Relaxed structures: Aem2 Bi2TeO5(100) on I4/mmm BaO2(001)

1 cell of Bi2TeO5(100) on 3 of BaO2(001), with [001] along [110]; the film is strained by −2.2% and −2.4% in the plane and +2.4% along its normal. The learned potential PET-MAD placed the film on the substrate, for up to three pairs of terminations. DFT then relaxed up to 6 Å on each side of the interface, with the rest of the substrate held and the rest of the film rigid, and the same atoms of each slab alone.

The interface (18 Ba, 16 Bi, 76 O and 8 Te atoms), relaxed in r2SCAN+rVV10:
118
Lattice="3.7904 3.7904 0 -7.5807 3.7904 0 0 0 56" pbc="T T F"
O -3.794 3.781 6.776
O -0.004 3.781 6.776
O -3.794 7.572 6.776
Ba -1.901 1.881 7.534
Ba -5.691 5.672 7.534
Ba -1.901 5.672 7.534
O -3.797 3.783 8.27
O -0.006 3.783 8.27
O -3.797 7.573 8.27
O -1.898 1.897 10.173
O 1.892 1.897 10.173
O -1.898 5.687 10.173
Ba -3.794 3.784 10.915
Ba -0.003 3.784 10.915
Ba -3.794 7.574 10.915
O -1.895 1.895 11.652
O 1.895 1.895 11.652
O -1.895 5.686 11.652
O 0 0 13.568
O -3.79 3.79 13.568
O 0 3.79 13.568
Ba -1.895 1.895 14.313
Ba 1.895 1.895 14.313
Ba -1.895 5.686 14.313
O 0 0 15.058
O -3.79 3.79 15.058
O 0 3.79 15.058
O -1.895 1.895 16.975
O 1.895 1.895 16.975
O -1.895 5.686 16.975
Ba 0 0 17.72
Ba -3.79 3.79 17.72
Ba 0 3.79 17.72
O -1.895 1.895 18.465
O 1.895 1.895 18.465
O -1.895 5.686 18.465
O 0 0 20.381
O -3.79 3.79 20.381
O 0 3.79 20.381
Ba -1.891 1.903 21.127
Ba -5.684 5.682 21.121
Ba -1.899 5.675 21.117
O -0.005 0.002 21.862
O -3.803 3.776 21.863
O 0.021 3.795 21.86
O -1.93 5.65 23.747
O -1.851 1.935 23.79
O -5.654 5.653 23.797
Ba 0.042 3.812 24.523
Ba -3.784 7.553 24.523
Ba -3.827 3.734 24.563
O -1.954 5.58 25.231
O -1.793 1.924 25.277
O 1.83 1.939 25.283
O -4.801 3.703 27.319
O 0.353 4.521 27.393
Bi -1.754 5.328 27.809
Te -5.543 5.319 27.916
O -3.987 6.368 27.859
Te -1.78 1.406 27.992
O -2.237 3.129 28.538
O 1.939 4.501 29.726
O -5.602 4.936 29.759
O -1.365 5.593 29.845
Bi -3.907 3.32 30.775
Bi 0.041 3.47 30.997
Bi -3.742 7.087 31.034
O 0.279 5.354 32.032
O -5.561 3.452 32.109
O -0.103 1.286 32.27
O 1.788 3.174 32.25
O -1.567 3.458 32.536
O -3.654 5.414 32.501
Bi -1.835 1.504 33.548
Bi -5.612 5.198 33.545
Bi -1.907 5.19 33.725
O -3.207 3.773 34.749
O -0.02 2.309 35.046
O 2.926 3.118 35.03
O -5.833 3.579 35.82
O -0.274 4.963 35.821
Te 0.197 3.335 36.597
Te -3.74 7.284 36.597
Bi -3.732 3.34 36.713
O -1.445 2.904 37.394
O -3.659 5.582 37.374
O 0.452 4.798 38.925
O -5.549 3.688 38.958
Bi -1.838 5.238 39.605
Te -1.698 1.446 39.722
Te -5.632 5.392 39.727
O -2.171 3.074 40.495
O -3.935 5.479 40.505
O 1.031 1.231 41.293
O 1.878 4.22 41.28
O -1.309 5.667 41.569
Bi -3.798 3.296 42.589
Bi 0.062 3.404 42.771
Bi -3.715 7.095 42.781
O -5.544 3.521 43.814
O 0.33 5.358 43.783
O -0.103 1.286 44.071
O 1.788 3.174 44.051
O -1.567 3.458 44.337
O -3.654 5.414 44.303
Bi -5.613 5.2 45.335
Bi -1.842 1.499 45.355
Bi -1.891 5.21 45.518
O -3.197 3.837 46.598
O 2.819 3.229 46.803
O -0.037 2.261 46.86
O -5.87 3.331 47.576
O -0.013 4.977 47.562
Te 0.17 3.309 48.396
Te -3.771 7.257 48.372
Bi -3.682 3.395 48.547
O -3.95 5.556 49.138
O -1.519 3.089 49.166

The strained slab of Aem2 Bi2TeO5(100) alone (16 Bi, 40 O and 8 Te atoms), relaxed in r2SCAN+rVV10:
64
Lattice="3.7904 3.7904 0 -7.5807 3.7904 0 0 0 35.84" pbc="T T F"
O -4.79 3.648 7.049
O 0.445 4.595 7.035
Bi -1.696 5.293 7.401
Te -5.499 5.28 7.588
Te -1.705 1.405 7.683
O -3.894 6.234 7.729
O -2.089 3.137 8.255
O 1.983 4.477 9.398
O -5.79 4.937 9.408
O -1.349 5.566 9.424
Bi -3.903 3.272 10.408
Bi 0.051 3.409 10.637
Bi -3.728 7.055 10.654
O 0.287 5.327 11.646
O -5.552 3.411 11.738
O -0.099 1.251 11.907
O 1.792 3.139 11.887
O -3.649 5.379 12.139
O -1.563 3.423 12.173
Bi -1.831 1.469 13.185
Bi -5.608 5.163 13.182
Bi -1.902 5.155 13.363
O -3.203 3.738 14.386
O -0.015 2.274 14.683
O 2.93 3.083 14.668
O -5.829 3.544 15.457
O -0.269 4.928 15.459
Te 0.202 3.3 16.235
Te -3.736 7.249 16.234
Bi -3.728 3.304 16.351
O -1.441 2.869 17.032
O -3.655 5.547 17.011
O -5.545 3.652 18.595
O 0.456 4.763 18.562
Bi -1.834 5.203 19.242
Te -1.694 1.41 19.36
Te -5.628 5.357 19.364
O -2.166 3.039 20.132
O -3.93 5.444 20.142
O 1.036 1.196 20.93
O 1.882 4.185 20.917
O -1.304 5.632 21.207
Bi -3.794 3.261 22.227
Bi 0.066 3.369 22.408
Bi -3.711 7.06 22.418
O 0.334 5.323 23.42
O -5.539 3.486 23.451
O -0.099 1.251 23.709
O 1.792 3.139 23.689
O -3.649 5.379 23.94
O -1.563 3.423 23.975
Bi -1.837 1.464 24.993
Bi -5.609 5.164 24.972
Bi -1.887 5.175 25.155
O -3.193 3.801 26.235
O 2.823 3.194 26.44
O -0.033 2.226 26.497
O -5.866 3.296 27.213
O -0.008 4.942 27.199
Te 0.175 3.274 28.034
Te -3.767 7.222 28.009
Bi -3.678 3.36 28.184
O -1.515 3.054 28.803
O -3.946 5.521 28.775
